Relaxed point defects in K3Y3AlCdMg3AgS7Se5 (P1)

Each is one defect in a periodic cell, named by the atoms that it adds and removes. Nearby atoms may have rearranged, and its site needn't be the most stable one. Unless it was free, the lattice is the bulk crystal's, which may come from another functional.

P in place of one S atom (Ag3Al3Cd3K9Mg9PS20Se15Y9, charge +1), relaxed in r2SCAN+rVV10:
72
Lattice="-0.0002 -12.3151 0.0001 -10.6654 6.1574 -0.0018 -4.7412 0.0009 -13.9498" pbc="T T T"
K -7.179 -8.277 -13.887
K -7.214 -4.141 -13.903
S -13.1 -6.187 -11.914
S -13.12 -2.086 -11.901
S -5.971 -2.087 -11.881
S -9.538 -0.017 -11.922
S -13.117 2.052 -11.853
S -9.542 -4.165 -11.775
S -6.043 -10.188 -11.7
S -9.46 -8.223 -11.645
S -6.053 -6.264 -11.626
Y -4.623 -8.213 -10.387
Y -11.934 -4.136 -10.395
Y -8.361 -2.059 -10.397
Y -11.915 -0.015 -10.436
Y -4.796 -0.03 -10.439
Y -8.475 1.866 -10.403
Y -11.945 4.097 -10.365
Y -4.807 -4.113 -10.344
Y -8.414 -6.094 -10.127
S -3.652 -10.318 -8.996
S -3.537 -6.174 -8.982
S -10.885 -6.135 -9.006
S -7.153 -3.971 -9.005
S -10.76 -2.038 -9.029
S -3.654 -2.024 -8.99
S -7.13 -0.015 -9.002
S -10.784 1.974 -9.002
S -7.699 -7.308 -7.7
Mg -3.609 -10.454 -6.554
Mg -10.846 -6.156 -6.585
Mg -7.088 -4.128 -6.587
Mg -10.812 -2.056 -6.583
Mg -3.71 -2.061 -6.552
Mg -7.046 -0.068 -6.557
Mg -10.777 1.874 -6.561
Mg -3.531 -6.173 -6.534
P -8.445 -6.113 -5.995
Se -4.724 -8.308 -5.908
Se -8.377 -2.084 -5.897
Se -11.95 4.001 -5.933
Se -4.752 -4.161 -5.762
Se -8.427 1.821 -5.796
Se -11.953 -4.104 -5.743
Mg -7.194 -8.398 -5.486
S -11.921 -0.079 -5.538
S -4.789 -0.068 -5.519
Al -8.275 -6.271 -3.481
Cd -1.235 -2.106 -3.359
Cd -4.483 -8.296 -3.344
Cd -8.35 -2.11 -3.325
Al -1.215 -6.213 -3.225
Ag -4.789 -4.122 -3.154
Al -4.773 -0.091 -3.197
Ag -8.43 1.808 -3.186
Ag -1.241 -10.29 -3.137
Se -7.123 -8.197 -2.639
Se -10.439 -6.259 -2.462
Se -7.295 -4.382 -2.398
Se -10.87 1.865 -2.253
Se -3.703 -10.514 -2.199
Se -3.389 -6.212 -2.239
Se -10.766 -1.93 -2.249
Se -3.62 -1.948 -2.245
Se -6.948 -0.137 -2.216
K -5.917 -6.242 -0.071
K -9.624 -4.136 -0.1
K -5.975 -2.267 -0.06
K -9.493 4.005 -0.139
K -9.501 0.011 -0.023
K -2.255 -0.007 -0.043
K -6.046 2.11 -0.044

P in place of one S atom (Ag3Al3Cd3K9Mg9PS20Se15Y9, charge +3), loosely relaxed in r2SCAN+rVV10:
72
Lattice="-0.0002 -12.3151 0.0001 -10.6654 6.1574 -0.0018 -4.7412 0.0009 -13.9498" pbc="T T T"
S -13.082 -6.226 -11.912
S -9.55 -4.122 -11.917
S -13.075 -2.098 -11.92
S -5.97 -2.129 -11.852
S -9.54 -0.082 -11.923
S -5.996 -6.291 -11.752
S -13.099 2.011 -11.845
S -6.035 -10.232 -11.717
S -9.468 -8.297 -11.745
Y -4.596 -8.257 -10.475
Y -8.44 -6.066 -10.541
Y -8.46 1.804 -10.473
Y -11.929 -4.17 -10.435
Y -4.784 -4.161 -10.371
Y -8.345 -2.091 -10.387
Y -4.778 -0.073 -10.442
Y -11.901 -0.043 -10.42
Y -11.934 4.059 -10.384
S -10.701 -6.174 -9.08
S -7.206 -4.191 -9.076
S -3.619 -10.34 -9.035
S -3.56 -6.234 -9.001
S -10.75 -2.098 -9.044
S -3.637 -2.079 -8.992
S -7.133 -0.061 -9.013
S -10.735 1.966 -9.012
S -7.865 -7.149 -6.791
Mg -11.047 -6.006 -6.729
Mg -7.135 -4.221 -6.697
Mg -3.656 -10.478 -6.612
Mg -3.477 -6.135 -6.561
Mg -3.742 -2.113 -6.555
Mg -10.856 -2.038 -6.612
Mg -7.086 -0.131 -6.582
Mg -10.78 1.955 -6.58
Se -8.341 1.976 -5.966
Se -4.641 -8.288 -5.935
Se -8.41 -2.194 -5.924
Se -11.942 4.09 -5.949
Se -4.844 -4.214 -5.781
Se -12.049 -4.025 -5.696
S -4.819 -0.088 -5.591
S -11.869 -0.011 -5.571
P -8.853 -6.002 -5.44
Mg -6.927 -8.521 -5.044
Cd -4.258 -8.287 -3.372
Cd -1.269 -2.064 -3.368
Al -1.177 -6.17 -3.26
Cd -8.352 -2.12 -3.34
Al -4.776 -0.083 -3.284
Ag -8.427 1.901 -3.343
Ag -4.801 -4.137 -3.183
Ag -1.22 -10.299 -3.102
Al -8.325 -6.171 -3.088
Se -7.057 -8.131 -2.518
Se -6.985 -0.055 -2.386
Se -10.538 -6.251 -2.26
Se -3.343 -6.163 -2.26
Se -10.758 -1.909 -2.299
Se -3.661 -1.938 -2.303
Se -10.81 1.922 -2.338
Se -3.71 -10.538 -2.226
Se -7.26 -4.276 -2.214
K -5.881 -6.244 -0.074
K -5.994 -2.138 -0.106
K -9.483 0.016 -0.065
K -6.05 2.052 -0.052
K -9.5 3.963 -0.065
K -2.414 -8.329 -0.008
K -9.641 -4.101 -0.038
K -2.424 -4.066 -0.047
K -2.31 -0.051 -0.012

P in place of one S atom (Ag3Al3Cd3K9Mg9PS20Se15Y9, charge +2, atomic moments summing to 0.5 μB), loosely relaxed in r2SCAN+rVV10:
72
Lattice="-0.0002 -12.3151 0.0001 -10.6654 6.1574 -0.0018 -4.7412 0.0009 -13.9498" pbc="T T T"
K -7.169 -8.31 -13.904
S -13.079 -6.219 -11.909
S -13.087 -2.102 -11.922
S -5.956 -2.113 -11.896
S -9.54 -0.035 -11.933
S -13.096 2.03 -11.859
S -9.535 -4.168 -11.832
S -6.038 -10.224 -11.704
S -9.437 -8.246 -11.634
S -6.042 -6.289 -11.649
Y -4.595 -8.251 -10.448
Y -11.931 -4.157 -10.415
Y -4.779 -4.137 -10.374
Y -8.348 -2.059 -10.431
Y -4.784 -0.067 -10.444
Y -11.91 -0.035 -10.431
Y -8.459 1.82 -10.418
Y -11.934 4.068 -10.365
Y -8.431 -6.042 -10.271
S -7.145 -4.003 -9.062
S -10.74 -2.072 -9.05
S -3.637 -10.338 -9.022
S -10.813 -6.154 -9.021
S -3.552 -6.216 -8.997
S -3.641 -2.062 -8.989
S -7.122 -0.07 -9.016
S -10.771 1.953 -9.013
S -7.683 -6.814 -7.189
Mg -7.075 -4.255 -6.67
Mg -3.718 -10.464 -6.583
Mg -11.114 -6.066 -6.643
Mg -10.812 -2.074 -6.61
Mg -7.074 -0.151 -6.558
Mg -10.734 1.888 -6.566
Mg -3.475 -6.19 -6.546
Mg -3.736 -2.132 -6.548
Se -8.299 1.958 -6.071
Se -4.728 -8.291 -5.921
Se -8.376 -2.219 -5.904
Se -11.955 3.996 -5.936
Se -4.788 -4.235 -5.744
Se -12.088 -4.02 -5.721
P -8.83 -6.046 -5.61
S -11.861 -0.065 -5.56
S -4.807 -0.119 -5.552
Mg -7.138 -8.323 -5.291
Ag -8.425 1.824 -3.451
Cd -4.411 -8.302 -3.36
Cd -1.234 -2.106 -3.355
Cd -8.342 -2.12 -3.319
Al -8.302 -6.174 -3.207
Al -1.18 -6.213 -3.245
Al -4.779 -0.096 -3.234
Ag -1.245 -10.284 -3.121
Ag -4.769 -4.14 -3.138
Se -7.113 -8.169 -2.622
Se -10.504 -6.245 -2.341
Se -10.753 -1.934 -2.256
Se -3.624 -1.944 -2.264
Se -6.976 -0.08 -2.309
Se -10.796 1.872 -2.324
Se -3.717 -10.529 -2.209
Se -3.349 -6.214 -2.249
Se -7.248 -4.309 -2.235
K -5.873 -6.269 -0.055
K -9.639 -4.13 -0.054
K -5.969 -2.19 -0.082
K -9.474 0.011 -0.056
K -6.047 2.095 -0.056
K -9.49 3.977 -0.12
K -2.431 -4.127 -0.013
K -2.276 -0.018 -0.035
